Relaxed point defects in SrAl2O4 (P63)

Each is one defect in a periodic cell, named by the atoms that it adds and removes. Nearby atoms may have rearranged, and its site needn't be the most stable one. Unless it was free, the lattice is the bulk crystal's, which may come from another functional.

One interstitial He atom (Al24HeO48Sr12), relaxed in r2SCAN with the lattice free:
85
Lattice="8.9012 0.0029 -0.0109 4.4481 -7.7126 -0.0033 0.0205 0.0046 -16.8356" pbc="T T T"
Sr 13.359 -7.69 -16.821
O 10.622 -7.017 -16.805
O 6.575 -5.667 -16.752
O 9.71 -2.777 -16.765
Sr 4.478 -2.554 -16.723
Al 10.46 -7.528 -15.141
Al 6.052 -5.259 -15.131
Al 10.24 -2.556 -15.112
O 4.412 -5.889 -15.014
O 6.063 -3.506 -14.902
O 1.554 -0.824 -14.911
O 4.487 -0.666 -14.89
O 2.861 -3.411 -14.822
O 7.381 -0.876 -14.84
O 10.492 -6.003 -14.266
Al 3.068 -5.069 -14.25
O 8.936 -3.218 -14.153
Al 7.338 -2.508 -14.194
Al 2.974 -0.087 -14.194
O 7.204 -6.063 -14.078
Sr 4.45 -2.608 -12.835
Sr 4.516 -7.664 -12.628
O 3.618 -4.905 -12.589
Sr 8.885 -5.079 -12.468
O 6.839 -2.34 -12.529
O 2.968 -0.694 -12.544
He 5.676 -0.128 -12.548
Al 3.149 -5.102 -10.912
Al 7.336 -2.451 -10.864
Al 2.957 -0.127 -10.886
O 6.021 -6.754 -10.819
O 11.823 -6.831 -10.753
O 8.956 -1.763 -10.802
O 10.55 -4.225 -10.617
O 8.881 -6.943 -10.518
O 7.387 -4.172 -10.466
Al 6.057 -5.221 -9.983
O 4.485 -4.445 -9.979
Al 10.279 -2.593 -10.009
Al 10.441 -7.543 -9.95
O 2.802 -1.577 -9.912
O 6.15 -1.575 -9.911
Sr 8.891 -5.127 -8.54
O 9.702 -2.802 -8.364
Sr 0.035 0.001 -8.383
O 10.567 -6.938 -8.31
O 6.459 -5.686 -8.339
Sr 4.472 -2.555 -8.299
Al 10.486 -7.551 -6.673
Al 6.046 -5.288 -6.686
Al 10.251 -2.595 -6.714
O 4.436 -5.954 -6.478
O 6.063 -3.539 -6.451
O 1.595 -0.864 -6.541
O 7.412 -0.93 -6.54
O 2.856 -3.477 -6.428
O 4.525 -0.716 -6.411
Al 3.098 -5.09 -5.751
Al 7.354 -2.52 -5.81
Al 2.985 -0.111 -5.79
O 7.289 -6.079 -5.734
O 10.588 -6.122 -5.662
O 8.944 -3.254 -5.747
Sr 4.481 -2.547 -4.413
O 6.875 -2.182 -4.159
Sr 0.02 -0.019 -4.211
O 3.645 -4.8 -4.11
O 2.903 -0.703 -4.142
Sr 8.924 -5.139 -4.047
Al 3.15 -5.116 -2.463
Al 7.331 -2.47 -2.496
Al 2.927 -0.155 -2.481
O 11.798 -6.855 -2.415
O 5.985 -6.801 -2.356
O 8.953 -1.802 -2.383
O 8.872 -6.987 -2.167
O 7.344 -4.199 -2.153
O 10.536 -4.268 -2.132
Al 10.431 -7.596 -1.617
Al 6.062 -5.25 -1.551
Al 10.273 -2.613 -1.577
O 6.116 -1.629 -1.554
O 4.464 -4.538 -1.452
O 2.809 -1.617 -1.521
Sr 8.958 -5.149 -0.133

F in place of one O atom (Al36FO71Sr18, charge -1), loosely relaxed in r2SCAN:
126
Lattice="8.9048 0 -8.4006 -4.4524 7.7118 -8.4006 4.4524 7.7118 8.4006" pbc="T T T"
Sr 4.567 7.729 -12.499
F 5.956 10.243 -12.278
Al 7.531 2.567 -10.959
Al -1.553 7.553 -10.859
Al 7.364 13.015 -10.857
Al 2.867 5.314 -10.8
Al 7.369 7.536 -10.822
O 6.006 3.416 -10.717
O 2.901 8.615 -10.684
O 4.502 5.927 -10.602
O -0.065 8.438 -10.513
O 7.436 11.296 -10.518
O 5.983 8.496 -10.396
O 4.368 11.134 -10.394
Al 5.946 10.291 -10.318
O 7.351 5.947 -10.089
Al 5.865 5.017 -9.989
Al 1.499 7.897 -9.903
O 1.683 6.148 -9.808
Sr 8.684 10.273 -8.558
O 6.1 10.284 -8.469
Sr 4.446 7.795 -8.422
Sr 4.506 12.668 -8.364
Sr 8.883 0.073 -8.331
O 5.502 4.705 -8.309
O 1.559 8.499 -8.252
Sr -0.013 5.135 -8.236
Sr 8.875 5.052 -8.218
Al 5.981 10.226 -6.735
Al 5.825 5.065 -6.627
O -2.858 6.844 -6.57
O 6.048 6.814 -6.583
Al 1.551 7.855 -6.625
O 2.936 6.781 -6.511
O 8.982 6.961 -6.485
O 7.379 14.511 -6.509
O 1.59 4.159 -6.416
O 4.427 9.461 -6.437
O 2.825 11.912 -6.407
O 0.081 6.914 -6.332
O 8.852 1.783 -6.195
O 7.327 4.242 -6.182
O 6.037 11.908 -6.208
O 7.343 9.325 -6.068
O -1.432 9.341 -6.045
Al 7.454 7.57 -5.871
O 5.966 1.637 -5.8
Al 2.845 5.205 -5.76
Al -1.461 7.61 -5.847
O 4.444 4.492 -5.706
Al 3.076 10.313 -5.709
Al 7.334 12.978 -5.681
O 1.692 9.253 -5.574
O 8.924 12.248 -5.606
Al 7.423 2.595 -5.485
Sr 4.478 12.859 -4.373
Sr -0.08 5.179 -4.291
Sr 8.972 5.045 -4.239
O 7.446 7.101 -4.181
Sr 4.373 7.726 -4.209
O 2.345 5.548 -4.104
O -1.64 7.203 -4.145
Sr 8.819 10.209 -4.086
Sr -0.122 10.256 -4.065
O 3.674 10.581 -4.087
Sr 4.349 2.568 -4.033
O 6.874 13.411 -4.045
Al 7.424 2.625 -2.743
Al 7.355 7.557 -2.494
Al 3.107 10.327 -2.452
O 1.532 0.945 -2.373
Al 2.816 5.283 -2.434
O 11.742 8.55 -2.437
O 5.984 8.661 -2.414
O 4.444 5.94 -2.33
O 2.877 8.585 -2.334
O 0.051 13.723 -2.266
O 5.95 3.432 -2.159
O 1.601 11.195 -2.202
O 7.289 11.274 -2.172
O 2.794 3.552 -2.091
O -0.059 8.436 -2.121
O 8.832 8.439 -2.101
Al 1.48 2.498 -1.575
O -0.109 3.223 -1.55
Al 5.762 5.07 -1.565
Al 10.401 7.819 -1.594
Al 6.025 10.202 -1.576
O 7.196 6.087 -1.548
O 10.528 6.077 -1.544
Al 1.499 7.881 -1.52
O 4.432 10.924 -1.461
Al 1.342 12.799 -1.528
O 2.773 13.821 -1.465
O 1.649 6.135 -1.44
Sr 8.932 10.215 -0.108
Sr 4.276 2.556 -0.039
Sr 4.456 7.694 -0.002
O 10.611 8.415 0.039
O 1.758 2.115 0.105
O 5.207 4.87 0.087
O 1.605 8.547 0.093
O 6.511 9.767 0.054
O 0.775 12.513 0.111
Al 5.778 5.095 1.724
Al 1.56 7.883 1.708
Al 10.439 7.853 1.692
Al 6.025 10.133 1.698
Al 1.306 12.819 1.744
Al 1.54 2.445 1.834
O 2.945 6.802 1.839
O 4.392 9.501 1.803
O 6.01 6.828 1.884
O 8.931 6.967 1.936
O 1.614 4.194 2.026
O 2.819 11.973 2.06
Al 2.887 5.241 2.629
Al 7.415 7.568 2.612
Al 3.082 10.323 2.618
O 4.468 4.482 2.714
O 7.208 9.305 2.686
O 1.668 9.293 2.756
Sr 4.452 7.717 4.182
O 3.715 10.535 4.237
O 2.463 5.643 4.283
O 7.372 7.003 4.278

F in place of one O atom (Al36FO71Sr18, atomic moments summing to 0.4 μB), relaxed in r2SCAN:
126
Lattice="8.9048 0 -8.4006 -4.4524 7.7118 -8.4006 4.4524 7.7118 8.4006" pbc="T T T"
Sr 4.441 7.688 -12.542
Al 7.579 2.583 -10.894
Al 2.872 5.267 -10.833
Al 7.333 7.566 -10.846
Al 2.962 10.221 -10.826
O 6.066 3.472 -10.696
O 2.811 8.483 -10.746
O 7.509 11.251 -10.715
O 4.472 5.945 -10.573
O -0.081 8.397 -10.628
O 5.97 8.663 -10.598
Al 6.071 10.373 -10.178
Al 5.855 5.064 -9.951
Al 1.419 7.752 -9.976
O 1.588 6.012 -9.896
O 7.278 6.086 -9.912
F 3.633 10.56 -9.228
Sr 8.917 0.026 -8.375
Sr 4.401 7.818 -8.432
O 6.305 10.338 -8.439
O 5.426 4.686 -8.301
O 1.483 8.351 -8.331
Sr -0.032 5.119 -8.199
Sr 8.893 5.116 -8.208
Sr 4.507 12.803 -8.214
Al 5.813 5.101 -6.657
O 6.069 6.846 -6.68
Al 1.534 7.848 -6.66
Al 6.049 10.257 -6.716
O -2.856 6.849 -6.578
O 2.935 6.793 -6.561
O 4.5 9.478 -6.465
O 7.401 14.514 -6.525
O 8.887 1.791 -6.437
O 8.991 6.958 -6.377
O 1.59 4.184 -6.327
O 0.057 6.97 -6.263
O 2.882 11.974 -6.326
O 7.321 4.281 -6.224
O 6.015 11.933 -6.19
O 7.404 9.362 -6.053
Al 7.429 7.61 -5.895
O 6.127 1.617 -5.662
Al 7.559 2.629 -5.663
O 4.475 4.55 -5.665
Al 2.871 5.247 -5.749
Al -1.512 7.586 -5.742
O -1.613 9.332 -5.703
O 1.724 9.318 -5.731
Al 3.148 10.333 -5.746
Al 7.339 12.978 -5.698
O 8.921 12.231 -5.639
Sr -0.015 5.16 -4.297
Sr 8.912 5.192 -4.312
Sr 4.473 12.873 -4.269
O 7.266 7.15 -4.211
Sr 4.427 7.706 -4.18
Sr 4.368 2.568 -4.089
O 2.405 5.658 -4.104
O -1.713 7.003 -4.098
Sr 8.901 10.222 -4.112
Sr 0.099 10.275 -4.096
O 3.679 10.538 -4.087
O 6.914 13.443 -4.066
O 8.106 2.823 -3.992
Al 11.826 5.293 -2.507
Al 7.357 7.539 -2.508
Al 2.854 15.252 -2.481
Al 2.849 5.294 -2.447
Al 3.135 10.298 -2.443
O 1.502 0.932 -2.306
O 5.931 3.429 -2.289
O 4.474 5.951 -2.279
O 2.877 8.563 -2.322
O 5.977 8.601 -2.269
O 11.783 8.566 -2.326
O 7.307 11.22 -2.254
O 0.071 13.689 -2.293
O 2.823 3.55 -2.175
O -0.055 8.424 -2.197
O 8.873 8.381 -2.179
O 1.637 11.175 -2.172
O 7.318 5.981 -1.679
Al 1.545 2.509 -1.551
Al 5.822 5.055 -1.613
Al 1.48 7.844 -1.551
Al 10.42 7.792 -1.559
Al 6.037 10.207 -1.563
O -0.053 3.222 -1.47
O 1.639 6.101 -1.469
O 10.601 6.051 -1.494
O 4.442 10.915 -1.456
Al 1.373 12.797 -1.541
O 2.805 13.807 -1.487
Sr 4.428 2.551 -0.19
Sr 8.926 10.226 -0.227
Sr -0.088 10.29 -0.175
Sr 4.453 7.729 -0.021
O 2.015 2.148 0.101
O 5.366 4.793 0.053
O 10.497 8.393 0.09
O 1.549 8.48 0.081
O 6.547 9.888 0.078
O 0.82 12.537 0.105
Al 5.819 5.097 1.711
Al 1.569 7.863 1.716
Al 6.053 10.165 1.729
Al 1.601 2.453 1.776
O 2.947 6.773 1.78
O 6.064 6.837 1.762
Al 10.464 7.873 1.762
O 4.425 9.513 1.814
Al 1.324 12.824 1.754
O 1.598 4.185 2.089
O 8.969 6.983 2.069
O 2.828 11.963 2.091
Al 2.895 5.246 2.629
Al 7.396 7.562 2.624
Al 3.121 10.318 2.649
O 4.486 4.509 2.69
O 7.229 9.303 2.694
O 1.721 9.272 2.752
Sr 4.441 7.729 4.217
O 2.452 5.73 4.262
O 7.219 6.96 4.267
O 3.744 10.503 4.282

F in place of one O atom (Al72FO143Sr36, charge +1), relaxed in r2SCAN:
252
Lattice="13.3572 7.7118 0 0 15.4236 0 0 0 16.8012" pbc="T T T"
O 2.007 2.127 0.116
O 5.263 4.87 0.071
Sr 8.887 5.132 0.137
Sr 0.018 5.175 0.139
O 1.571 8.434 0.069
O 10.545 8.494 0.116
O 6.499 9.811 0.063
O 0.786 12.604 0.082
O 9.751 12.567 0.084
Sr 4.469 12.848 0.143
O 6.065 16.152 0.084
O 10.953 17.519 0.061
Al 5.775 5.114 1.724
Al 1.551 7.871 1.721
Al 10.456 7.861 1.746
Al 6.035 10.144 1.713
Al 1.337 12.835 1.724
Al 10.225 12.842 1.738
Al 6.02 15.57 1.731
Al 10.498 17.865 1.712
Al 1.614 2.445 1.783
O 2.92 6.775 1.823
O 6.019 6.848 1.859
O 4.412 9.488 1.857
O 7.402 14.491 1.856
O 1.582 14.575 1.855
O 10.481 14.57 1.867
O 8.878 17.207 1.867
O 11.848 22.222 1.882
O 0.002 1.773 2.031
O 7.283 4.25 2.036
O 8.953 6.992 2.016
O 6.048 11.881 2.023
O 2.839 11.964 2.015
O 4.518 14.691 2.036
O 10.497 19.606 2
O 1.565 4.178 2.106
O 0.053 6.988 2.054
O 11.742 11.973 2.083
Al 11.942 10.316 2.533
Al 2.883 5.231 2.636
Al 7.405 7.582 2.625
Al 3.087 10.328 2.627
Al 7.332 12.926 2.63
Al 2.978 15.294 2.634
Al 11.86 15.323 2.63
Al 7.548 18.038 2.636
Al 11.775 20.635 2.624
O 4.461 4.483 2.699
O 1.658 9.318 2.703
O 7.241 9.323 2.685
O 0.032 12.25 2.74
O 8.923 12.188 2.708
O 2.838 17.037 2.715
O 6.132 17.013 2.719
O 11.718 17.064 2.683
O 10.572 9.302 2.768
Sr 8.906 5.141 4.033
Sr 4.462 12.838 4.032
Sr 0.044 5.247 4.059
Sr 0.057 15.227 4.146
Sr 4.456 7.733 4.205
Sr 8.883 15.438 4.207
O 2.422 5.667 4.274
O 7.326 7 4.278
O 3.653 10.54 4.274
F 12.444 10.621 4.28
O 6.861 13.3 4.277
O 2.838 14.672 4.272
O 11.775 14.733 4.279
O 8.109 18.257 4.284
O 11.312 21.011 4.275
Sr 0.013 10.287 4.357
Sr 8.815 10.279 4.364
Sr 4.494 17.999 4.354
Al 2.884 5.295 5.922
Al 7.358 7.562 5.934
O 11.768 8.579 5.928
Al 3.136 10.309 5.929
Al 7.312 12.996 5.938
Al 2.896 15.277 5.915
Al 11.806 15.284 5.939
Al 7.584 18.023 5.937
Al 11.764 20.681 5.933
O 1.51 0.941 5.989
O 5.99 8.659 6.044
Al 11.978 10.287 6.017
O 4.503 5.948 6.071
O 2.891 8.575 6.063
O 0.03 13.629 6.084
O 8.933 13.661 6.072
O 7.325 16.29 6.061
O 10.418 16.348 6.078
O 2.877 3.549 6.187
O 8.858 8.444 6.244
O 1.629 11.176 6.239
O 10.517 11.195 6.173
O 13.312 16.149 6.249
O 4.393 16.156 6.221
O 6.079 18.892 6.24
O 11.778 18.95 6.239
O 7.328 11.259 6.259
Al 1.597 2.497 6.775
O 0.013 3.27 6.756
Al 5.824 5.105 6.845
Al 1.508 7.843 6.839
Al 10.417 7.84 6.795
Al 6.03 10.215 6.839
Al 10.262 12.823 6.826
Al 5.938 15.558 6.832
Al 10.486 17.917 6.845
O 1.654 6.096 6.884
O 7.251 6.116 6.915
O 10.565 6.103 6.89
O 4.444 10.953 6.9
Al 1.368 12.804 6.852
O 6.094 13.815 6.893
O 11.709 13.806 6.881
O 2.767 13.854 6.931
O 8.898 18.649 6.911
Sr 4.44 2.579 8.252
Sr 0.002 10.277 8.257
Sr 8.888 10.264 8.294
O 2.014 2.119 8.43
Sr 4.457 7.719 8.42
O 10.611 8.48 8.42
Sr 0.039 15.382 8.424
Sr 8.892 15.448 8.408
O 5.246 4.888 8.486
Sr 0.008 5.162 8.545
O 1.616 8.431 8.485
O 6.488 9.811 8.48
O 0.796 12.598 8.496
O 9.724 12.559 8.467
O 6.035 16.155 8.478
O 10.957 17.539 8.49
Sr 8.905 20.558 8.545
Sr 4.449 12.864 8.552
Al 1.582 2.447 10.096
Al 5.776 5.126 10.136
Al 1.554 7.87 10.139
Al 10.479 7.884 10.073
Al 6.028 10.161 10.131
Al 1.323 12.827 10.149
Al 10.233 12.829 10.119
Al 5.996 15.58 10.13
Al 10.488 17.868 10.142
O 13.319 9.498 10.238
O 10.476 14.564 10.238
O 2.932 6.79 10.285
O 6.021 6.86 10.278
O 8.953 7.034 10.331
O 4.411 9.495 10.276
O 7.38 14.503 10.254
O 1.564 14.564 10.279
O 8.863 17.212 10.266
O 11.838 22.21 10.25
O 1.59 4.185 10.395
O 7.287 4.26 10.43
O 0.045 6.993 10.419
O 6.032 11.9 10.425
O 2.834 11.971 10.439
O 11.749 11.972 10.422
O 4.496 14.7 10.436
O 10.484 19.608 10.452
Al 2.876 5.212 11.034
Al 7.425 7.608 11.006
Al 3.082 10.333 11.043
Al 11.993 10.329 11.017
Al 7.328 12.935 11.027
Al 2.955 15.31 11.034
Al 11.854 15.3 11.025
Al 7.532 18.044 11.035
Al 11.773 20.654 11.049
O 2.801 1.63 11.053
O 4.467 4.485 11.11
O 1.651 9.326 11.111
O 7.257 9.35 11.081
O 10.553 9.334 11.057
O 0.005 12.213 11.126
O 8.917 12.197 11.09
O 6.105 17.032 11.106
O 11.692 17.041 11.112
Sr 4.458 12.868 12.442
Sr 13.351 12.85 12.425
Sr 8.907 20.559 12.422
Sr 0.003 0.005 12.622
Sr 4.459 7.716 12.596
Sr 8.899 15.426 12.602
Sr 4.446 2.569 12.748
O 2.388 5.565 12.68
O 7.381 7.023 12.66
Sr 8.907 10.28 12.734
O 12.561 10.525 12.668
O 3.653 10.558 12.684
O 6.867 13.322 12.675
O 2.852 14.736 12.687
O 11.748 14.686 12.666
Sr 13.353 17.998 12.748
O 8.107 18.259 12.677
O 11.301 21.067 12.692
Al 2.866 5.266 14.333
Al 7.379 7.564 14.323
Al 3.131 10.308 14.332
Al 12.036 10.311 14.325
Al 7.323 12.989 14.329
Al 2.906 15.281 14.347
Al 11.809 15.274 14.313
Al 7.581 18.016 14.325
Al 11.77 20.716 14.343
O 5.992 8.638 14.441
O 10.432 16.356 14.441
O 1.518 0.927 14.505
O 4.49 5.927 14.456
O 2.893 8.572 14.463
O 11.802 8.577 14.48
O 8.945 13.648 14.488
O 0.043 13.654 14.476
O 7.341 16.28 14.461
O 1.619 11.17 14.637
O 7.324 11.247 14.624
O 10.527 11.182 14.6
O 13.315 16.146 14.606
O 6.069 18.876 14.619
O 11.768 18.973 14.623
O 2.868 3.53 14.662
O 8.873 8.444 14.672
O 4.407 16.153 14.653
Al 5.82 5.09 15.223
Al 1.5 7.84 15.222
Al 6.03 10.203 15.219
Al 1.37 12.806 15.238
Al 10.288 12.811 15.232
Al 5.957 15.55 15.24
Al 10.484 17.921 15.219
Al 1.567 2.503 15.26
O 1.663 6.097 15.302
O 7.251 6.099 15.279
Al 10.422 7.858 15.274
O 4.445 10.937 15.305
O 13.335 10.949 15.317
O 2.793 13.822 15.314
O 6.113 13.807 15.3
O 11.711 13.829 15.303
O 8.894 18.648 15.302
O 10.597 6.118 15.356
Sr 4.444 2.566 16.636
Sr 8.885 10.294 16.6
Sr 13.349 17.996 16.614
Sr 4.462 7.708 16.787
Sr 0.023 15.399 16.783
Sr 8.913 15.44 16.788

F in place of one O atom (Al36FO71Sr18, charge +1), relaxed in HSE06:
126
Lattice="8.9048 0 -8.4006 -4.4524 7.7118 -8.4006 4.4524 7.7118 8.4006" pbc="T T T"
Sr 4.508 7.507 -12.639
Al 7.579 2.617 -10.861
Al 2.849 5.247 -10.86
Al -1.54 7.557 -10.852
Al 7.372 7.568 -10.903
O 2.851 8.584 -10.875
O 5.986 8.655 -10.856
Al 3.066 10.289 -10.777
O 4.47 5.912 -10.71
O 6.068 3.475 -10.57
O 7.321 11.264 -10.595
O -0.049 8.444 -10.515
Al 1.52 7.841 -9.987
Al 6.042 10.192 -10.036
O 4.46 10.959 -10.027
Al 5.817 5.1 -9.948
O 1.661 6.105 -9.903
O 7.214 6.152 -9.881
Sr -4.416 7.684 -8.368
O 1.723 8.48 -8.36
O 6.452 9.783 -8.384
O 5.274 4.873 -8.295
Sr 0.008 5.129 -8.276
Sr 8.916 5.183 -8.286
Sr 4.506 7.672 -8.336
Sr 4.453 12.862 -8.277
Al 1.591 7.869 -6.714
Al 6.052 10.15 -6.718
Al 5.781 5.112 -6.644
O -2.86 6.847 -6.526
O 2.949 6.771 -6.53
O 6.043 6.838 -6.495
O 0.069 7.009 -6.462
O 4.441 9.492 -6.521
O 6.073 11.891 -6.45
O 7.395 14.504 -6.494
O 1.611 4.166 -6.393
O 8.962 6.982 -6.385
O 2.852 11.954 -6.399
O 8.916 1.763 -6.336
O 7.299 4.238 -6.348
Al 7.491 2.59 -5.861
Al 2.892 5.201 -5.762
Al -1.452 7.589 -5.792
Al 7.43 7.617 -5.774
O 7.3 9.356 -5.78
Al 3.098 10.323 -5.775
Al 7.334 12.91 -5.771
O 4.482 4.468 -5.67
O -1.584 9.332 -5.722
O 1.675 9.308 -5.72
O 6.119 1.586 -5.625
O 8.948 12.245 -5.636
Sr 0.026 5.127 -4.433
Sr 8.956 5.247 -4.419
Sr 4.457 12.84 -4.415
Sr 4.424 7.723 -4.156
F 7.981 2.937 -4.115
O 2.404 5.553 -4.115
O -1.53 6.971 -4.147
O 7.406 7.053 -4.116
Sr 0.045 10.284 -4.059
O 3.627 10.567 -4.122
O 6.841 13.247 -4.121
Sr 4.361 2.555 -4.023
Sr 8.91 10.274 -4.044
Al 11.774 5.296 -2.462
Al 3.126 10.325 -2.466
O 1.544 0.947 -2.354
Al 2.849 5.276 -2.447
Al 7.373 7.567 -2.446
O 5.982 8.632 -2.354
O 4.468 5.941 -2.313
O 2.873 8.592 -2.348
O 11.79 8.594 -2.333
O 0.036 13.664 -2.314
O 6.055 3.478 -2.217
O -0.048 8.457 -2.17
O 1.621 11.19 -2.156
O 2.856 3.544 -2.104
O 8.863 8.444 -2.087
O 7.322 11.228 -2.143
Al 5.794 5.101 -1.558
Al 1.498 7.863 -1.561
Al 6.026 10.186 -1.559
Al 1.56 2.492 -1.538
O -0.024 3.229 -1.459
O 1.646 6.122 -1.498
O 7.231 6.095 -1.506
O 10.581 6.122 -1.474
Al 10.43 7.865 -1.519
O 4.447 10.929 -1.492
Al 1.354 12.817 -1.54
O 2.766 13.842 -1.448
Sr -0.032 10.284 -0.195
Sr 8.88 10.286 -0.186
Sr 4.421 2.529 -0.124
Sr 4.465 7.725 0.04
O 1.99 2.071 0.112
O 5.257 4.824 0.082
O 1.591 8.47 0.083
O 10.568 8.489 0.125
O 6.49 9.777 0.082
O 0.76 12.593 0.1
Al 5.786 5.099 1.725
Al 1.557 7.875 1.724
Al 6.043 10.136 1.732
Al 1.337 12.822 1.734
Al 1.615 2.435 1.777
O 2.921 6.775 1.836
Al 10.46 7.858 1.755
O 6.034 6.83 1.866
O 4.422 9.485 1.897
O 8.952 6.991 1.999
O 2.84 11.945 2
O 1.592 4.173 2.063
Al 2.895 5.226 2.639
Al 7.41 7.576 2.638
Al 3.087 10.323 2.648
O 4.476 4.49 2.718
O 1.677 9.295 2.742
O 7.242 9.315 2.707
Sr 4.44 7.74 4.238
O 2.409 5.636 4.28
O 7.37 6.993 4.294
O 3.649 10.579 4.292

F in place of one O atom (Al36FO71Sr18, atomic moments summing to 0.4 μB), relaxed in HSE06:
126
Lattice="8.9048 0 -8.4006 -4.4524 7.7118 -8.4006 4.4524 7.7118 8.4006" pbc="T T T"
Sr 4.456 7.713 -16.743
Sr 4.582 7.648 -12.491
F 5.753 10.263 -12.269
Al 2.968 10.332 -10.991
Al 7.535 2.593 -10.94
Al -1.56 7.555 -10.853
Al 2.869 5.308 -10.791
Al 7.37 7.553 -10.83
O 2.854 8.618 -10.776
O 6.008 3.445 -10.734
O 7.411 11.305 -10.574
O 4.493 5.934 -10.526
O -0.079 8.448 -10.486
O 5.976 8.512 -10.4
O 4.342 11.15 -10.353
Al 5.935 10.305 -10.323
O 7.35 5.978 -10.073
Al 5.885 5.027 -9.968
Al 1.486 7.883 -9.918
O 1.672 6.145 -9.819
Sr 8.679 10.288 -8.597
O 6.103 10.341 -8.481
Sr 4.48 7.771 -8.376
O 5.595 4.66 -8.281
Sr 8.898 5.105 -8.256
O 1.625 8.518 -8.283
Sr 4.516 12.706 -8.336
Sr -0.017 5.121 -8.24
Al 1.57 7.859 -6.653
Al 5.997 10.237 -6.747
Al 5.819 5.05 -6.597
O -2.858 6.831 -6.553
O 6.052 6.79 -6.552
O 2.937 6.768 -6.513
O 8.976 6.942 -6.496
O 7.371 14.487 -6.532
O 1.588 4.151 -6.423
O 0.082 6.941 -6.377
O 4.455 9.45 -6.435
O 2.853 11.908 -6.416
O 8.864 1.745 -6.187
O 6.045 11.903 -6.181
O 7.306 4.218 -6.07
O 7.367 9.325 -6.115
O -1.452 9.342 -6.009
Al 7.461 7.58 -5.877
Al 2.84 5.192 -5.76
Al -1.459 7.606 -5.844
O 4.429 4.455 -5.719
Al 3.099 10.311 -5.725
Al 7.344 12.97 -5.672
O 6.025 1.544 -5.619
Al 7.432 2.541 -5.634
O 1.706 9.26 -5.609
O 8.934 12.25 -5.589
Sr 4.492 12.856 -4.378
Sr 8.988 5.093 -4.257
Sr -0.078 5.167 -4.321
O 7.509 7.143 -4.184
Sr 4.365 7.754 -4.178
O 2.343 5.5 -4.099
O -1.634 7.183 -4.146
Sr 8.835 10.201 -4.102
Sr -0.073 10.277 -4.077
O 3.663 10.59 -4.093
Sr 4.257 2.551 -4.022
O 6.904 13.43 -4.037
Al 11.815 5.321 -2.47
Al 7.372 7.572 -2.496
Al 3.098 10.341 -2.459
O 1.542 0.968 -2.386
O 5.957 3.504 -2.374
Al 2.806 5.287 -2.419
O 11.764 8.579 -2.359
O 5.994 8.667 -2.433
O 4.425 5.965 -2.306
O 2.866 8.602 -2.339
O 0.049 13.733 -2.258
O 1.595 11.212 -2.209
O 7.286 11.271 -2.168
O -0.066 8.461 -2.133
O 8.845 8.451 -2.076
O 2.798 3.562 -2.039
Al 1.472 2.503 -1.556
Al 5.767 5.084 -1.612
O 7.202 6.089 -1.582
Al 6.009 10.202 -1.589
O -0.102 3.258 -1.54
O 10.559 6.108 -1.52
O 1.636 6.158 -1.451
Al 10.411 7.85 -1.537
Al 1.488 7.903 -1.524
O 4.424 10.931 -1.472
Al 1.34 12.807 -1.523
O 2.755 13.842 -1.44
Sr 8.878 10.25 -0.2
Sr 4.254 2.52 0.005
O 5.292 4.752 0.036
Sr 4.455 7.716 0.01
O 6.485 9.762 0.041
O 1.743 2.091 0.12
O 10.564 8.467 0.108
O 1.583 8.567 0.091
O 0.76 12.527 0.115
Al 5.795 5.058 1.684
Al 10.429 7.83 1.735
Al 1.551 7.877 1.693
Al 6.023 10.126 1.69
Al 1.308 12.805 1.748
Al 1.542 2.443 1.84
O 2.927 6.783 1.791
O 6.019 6.792 1.846
O 4.397 9.485 1.821
O 1.59 4.19 2.033
O 8.927 6.948 1.961
O 2.815 11.952 2.056
O 4.458 4.457 2.647
Al 2.888 5.238 2.606
Al 7.397 7.544 2.61
Al 3.083 10.306 2.626
O 7.205 9.284 2.665
O 1.686 9.257 2.777
Sr 4.424 7.743 4.216
O 3.711 10.527 4.247
O 2.472 5.666 4.263
O 7.377 7.003 4.286
